Relaxed structures: Fm-3m Pt(111) on Fm-3m LaBi(100)

10 cells of Pt(111) on 3 of LaBi(100), with [1-21] along [011]; the film is strained by +1.1% and −2.7% in the plane and +1.3% along its normal. The learned potential PET-MAD placed the film on the substrate, for up to three pairs of terminations. DFT then relaxed up to 6 Å on each side of the interface, with the rest of the substrate held and the rest of the film rigid, and the same atoms of each slab alone.

The interface (Bi12La12Pt60), relaxed in r2SCAN+rVV10:
84
Lattice="4.6882 0 0 0 14.0646 0 0 0 38.4" pbc="T T F"
Bi 4.684 0.016 7.237
Bi 4.684 4.704 7.237
Bi 4.684 9.392 7.237
La 2.341 2.364 7.371
La 2.341 7.052 7.371
La 2.341 11.74 7.371
La 4.686 0.012 10.525
La 4.686 4.701 10.525
La 4.686 9.389 10.525
Bi 2.337 2.354 10.582
Bi 2.337 7.042 10.582
Bi 2.337 11.73 10.582
Bi 4.687 0.002 13.838
Bi 4.683 4.692 13.814
Bi 4.687 9.381 13.837
La 2.345 2.35 13.852
La 2.344 7.036 13.852
La 2.339 11.725 13.869
Bi 2.382 2.356 17.141
Bi 2.377 7.013 17.142
La 0.007 0.001 17.192
La 0.015 4.684 17.153
La 0.008 9.367 17.189
Bi 2.307 11.715 17.195
Pt 1.234 1.895 19.621
Pt 3.571 3.312 19.634
Pt 3.576 6.121 19.629
Pt 1.238 7.54 19.62
Pt 3.641 11.753 19.636
Pt 1.241 4.717 19.721
Pt 1.276 10.341 19.68
Pt 1.275 13.162 19.691
Pt 3.575 0.503 19.773
Pt 3.577 8.934 19.775
Pt 0.518 0.501 22.012
Pt 0.48 3.306 21.998
Pt 2.849 4.717 22.023
Pt 0.48 6.128 21.996
Pt 0.521 8.933 22.007
Pt 0.493 11.748 22.008
Pt 2.828 1.921 22.055
Pt 2.83 7.513 22.052
Pt 2.856 10.349 22.053
Pt 2.857 13.151 22.055
Pt 2.071 0.498 24.324
Pt 4.419 1.906 24.304
Pt 2.065 3.317 24.309
Pt 4.41 4.717 24.315
Pt 2.065 6.117 24.307
Pt 4.419 7.527 24.304
Pt 2.071 8.934 24.322
Pt 4.419 10.339 24.322
Pt 2.068 11.748 24.308
Pt 4.42 13.156 24.323
Pt 3.641 0.497 26.585
Pt 1.297 1.903 26.585
Pt 3.641 3.31 26.585
Pt 1.297 4.716 26.585
Pt 3.641 6.123 26.585
Pt 1.297 7.529 26.585
Pt 3.641 8.935 26.585
Pt 1.297 10.342 26.585
Pt 3.641 11.749 26.585
Pt 1.297 13.155 26.585
Pt 0.524 0.496 28.861
Pt 2.869 1.902 28.861
Pt 0.524 3.309 28.861
Pt 2.869 4.715 28.861
Pt 0.524 6.122 28.861
Pt 2.869 7.528 28.861
Pt 0.524 8.935 28.861
Pt 2.869 10.341 28.861
Pt 0.524 11.748 28.861
Pt 2.869 13.154 28.861
Pt 2.091 0.499 31.177
Pt 4.436 1.905 31.177
Pt 2.091 3.312 31.177
Pt 4.436 4.718 31.177
Pt 2.091 6.124 31.177
Pt 4.436 7.531 31.177
Pt 2.091 8.937 31.177
Pt 4.436 10.344 31.177
Pt 2.091 11.75 31.177
Pt 4.436 13.157 31.177

The strained slab of Fm-3m Pt(111) alone (Pt60), relaxed in r2SCAN+rVV10:
60
Lattice="4.6882 0 0 0 14.0646 0 0 0 25.6" pbc="T T F"
Pt 3.576 0.511 7.105
Pt 1.232 1.918 7.105
Pt 3.576 3.324 7.104
Pt 1.232 4.73 7.104
Pt 3.576 6.137 7.105
Pt 1.232 7.543 7.105
Pt 3.576 8.95 7.105
Pt 1.232 10.356 7.105
Pt 3.576 11.763 7.105
Pt 1.232 13.169 7.105
Pt 0.493 0.505 9.398
Pt 2.837 1.911 9.399
Pt 0.492 3.318 9.399
Pt 2.836 4.724 9.398
Pt 0.493 6.13 9.399
Pt 2.837 7.537 9.399
Pt 0.493 8.943 9.399
Pt 2.837 10.35 9.399
Pt 0.492 11.756 9.399
Pt 2.837 13.163 9.399
Pt 2.099 0.5 11.668
Pt 4.443 1.906 11.668
Pt 2.099 3.312 11.668
Pt 4.443 4.719 11.668
Pt 2.099 6.125 11.668
Pt 4.444 7.532 11.668
Pt 2.099 8.938 11.668
Pt 4.444 10.345 11.668
Pt 2.099 11.751 11.668
Pt 4.443 13.158 11.668
Pt 3.687 0.497 13.938
Pt 1.343 1.903 13.938
Pt 3.687 3.31 13.938
Pt 1.343 4.716 13.938
Pt 3.687 6.123 13.938
Pt 1.343 7.529 13.938
Pt 3.687 8.935 13.938
Pt 1.343 10.342 13.938
Pt 3.687 11.749 13.938
Pt 1.343 13.155 13.938
Pt 0.571 0.496 16.214
Pt 2.915 1.902 16.214
Pt 0.571 3.309 16.214
Pt 2.915 4.715 16.214
Pt 0.571 6.122 16.214
Pt 2.915 7.528 16.214
Pt 0.571 8.935 16.214
Pt 2.915 10.341 16.214
Pt 0.571 11.748 16.214
Pt 2.915 13.154 16.214
Pt 2.138 0.499 18.53
Pt 4.482 1.905 18.53
Pt 2.138 3.312 18.53
Pt 4.482 4.718 18.53
Pt 2.138 6.124 18.53
Pt 4.482 7.531 18.53
Pt 2.138 8.937 18.53
Pt 4.482 10.344 18.53
Pt 2.138 11.75 18.53
Pt 4.482 13.157 18.53
